Relaxed surfaces of YNb2C3 (C2/m)

Miller indices refer to the conventional cell with roughly a = 5.7 Å, b = 9.9 Å, c = 5.7 Å, beta = 109.5°. A slab's termination, or an adsorbate's site, needn't be the most stable one. Unless it was free, the lattice is the bulk crystal's, which may come from another functional.

A (131) slab (30 C, 20 Nb and 10 Y atoms), relaxed in r2SCAN:
60
Lattice="7.3581 0 0 -2.9972 8.7919 0 0 0 24.7813" pbc="T T F"
Y 4.716 4.006 7.597
Y -1.171 7.015 7.579
C 5.441 1.698 7.707
C 1.122 7.761 7.735
C 1.077 0.495 7.832
C -0.282 4.703 7.799
C 3.816 6.31 7.781
C 2.436 3.278 7.859
Nb 3.267 1.12 7.997
Nb 0.413 2.583 7.984
Nb 1.771 5.487 7.957
Nb 3.158 8.452 7.96
C 0.417 2.616 9.967
C 1.792 5.433 9.963
C 3.307 8.403 10.046
Nb 1.05 0.274 10.103
C 3.171 1.167 10.06
Y 5.483 1.889 10.126
Nb 2.583 3.356 10.13
C 4.696 4.146 10.081
Nb -0.572 4.855 10.099
Nb 4 6.235 10.06
C -1.297 6.95 10.07
Y 0.985 7.692 10.139
C 1.045 0.315 12.271
C 4.018 6.302 12.277
Nb 3.24 1.15 12.375
Y 0.288 2.608 12.379
C 2.594 3.284 12.403
Nb 4.681 4.068 12.391
C -0.59 4.851 12.378
Y 1.716 5.527 12.402
Nb -1.236 6.985 12.407
Nb 3.183 8.463 12.391
C 5.345 1.833 12.504
C 0.959 7.82 12.51
Y 1.02 0.443 14.643
C 3.301 1.185 14.711
Nb 5.362 1.9 14.721
Nb 2.577 3.28 14.682
C 4.666 3.989 14.7
Nb -0.579 4.78 14.652
Y 3.88 6.246 14.656
C -1.167 6.968 14.722
Nb 0.954 7.861 14.678
C 3.058 8.524 14.735
C 0.212 2.702 14.818
C 1.587 5.519 14.814
Nb 0.233 2.648 16.824
Nb 1.591 5.552 16.797
Nb -1.263 7.015 16.785
Nb 3.207 8.475 16.821
C -0.431 4.857 16.922
C 0.928 7.64 16.949
C 0.882 0.374 17.046
C 5.546 1.825 17.001
C 2.287 3.432 16.983
C 3.921 6.437 17.074
Y 3.175 1.12 17.202
Y 4.646 4.129 17.184

A (10-1) slab (30 C, 20 Nb and 10 Y atoms), relaxed in r2SCAN:
60
Lattice="6.591 0 0 0 9.8125 0 0 0 24.7731" pbc="T T F"
Y 6.583 1.671 7.599
Y 6.583 8.142 7.599
C 4.847 3.359 7.7
C 4.847 6.453 7.7
C 1.822 0 7.779
C 4.785 0 7.842
C 1.68 3.366 7.833
C 1.68 6.447 7.833
Nb 3.285 1.624 7.948
Nb 3.285 8.189 7.948
Nb 0.048 4.906 7.977
Nb 3.295 4.906 7.984
C 3.24 1.589 9.954
C 0.138 4.906 10.039
C 3.24 8.224 9.954
Nb 1.608 0 10.088
Nb 5.075 0 10.065
C 0.075 1.563 10.072
Nb 1.632 3.21 10.101
Y 4.974 3.248 10.126
C 3.196 4.906 10.059
Nb 1.632 6.602 10.101
Y 4.974 6.565 10.126
C 0.075 8.25 10.072
C 1.646 3.338 12.277
C 1.646 6.475 12.277
C 1.556 0 12.377
C 5.133 0 12.396
Nb 0.049 1.607 12.387
Y 3.344 1.614 12.387
Nb 0.049 4.906 12.387
Nb 3.344 4.906 12.387
Nb 0.049 8.206 12.387
Y 3.344 8.199 12.387
C 5.043 3.338 12.496
C 5.043 6.475 12.496
Y 1.715 3.248 14.647
Y 1.715 6.565 14.647
Nb 1.613 0 14.708
Nb 5.081 0 14.685
C 0.023 1.563 14.701
Nb 5.057 3.21 14.672
C 3.493 4.906 14.714
C 6.551 4.906 14.734
Nb 5.057 6.602 14.672
C 0.023 8.25 14.701
C 3.449 1.589 14.819
C 3.449 8.224 14.819
Nb 3.404 1.624 16.825
Nb 0.05 4.906 16.796
Nb 3.393 4.906 16.789
Nb 3.404 8.189 16.825
C 1.903 0 16.932
C 5.009 3.366 16.94
C 5.009 6.447 16.94
C 4.866 0 16.994
C 1.842 3.359 17.074
C 1.842 6.453 17.074
Y 0.105 1.671 17.174
Y 0.105 8.142 17.174

A (11-1) slab (18 C, 12 Nb and 6 Y atoms), relaxed in r2SCAN with the first 12 atoms held:
36
Lattice="5.6655 0 0 -1.8885 6.3146 0 0 0 27.2447" pbc="T T F"
C -0.388 5.052 11.848
C 0.513 1.763 12.015
Nb 2.359 0.655 12.6
Nb 1.415 3.812 12.6
C 2.318 5.861 13.184
C 3.219 2.572 13.352
Nb 5.202 1.505 14.004
Y 4.25 4.66 14
C 1.373 0.479 14.702
C 0.512 3.371 14.695
Nb 2.348 2.346 15.393
Y 1.412 5.505 15.397
C 4.195 2.943 7.864
C 1.567 5.644 7.996
Nb 4.269 1.012 8.688
Nb 3.168 4.594 8.668
C -0.587 3.33 8.828
C 0.359 0.018 9.195
Y 1.39 2.08 9.759
Nb 0.409 5.288 9.761
C 3.303 0.843 10.535
C 2.288 4.211 10.53
Y 4.233 2.959 11.24
Nb 3.343 6.143 11.34
C 4.332 1.264 16.116
C 3.307 4.261 16.211
Nb 0.493 0.192 16.747
Nb -0.403 3.153 16.702
C 1.381 2.085 17.491
C 0.413 5.107 17.597
Nb 2.426 4.01 18.012
Y 3.328 0.88 18.26
C 3.451 5.947 18.813
C 4.235 3.051 18.895
Nb -0.639 4.852 19.299
Y 0.442 1.778 19.678
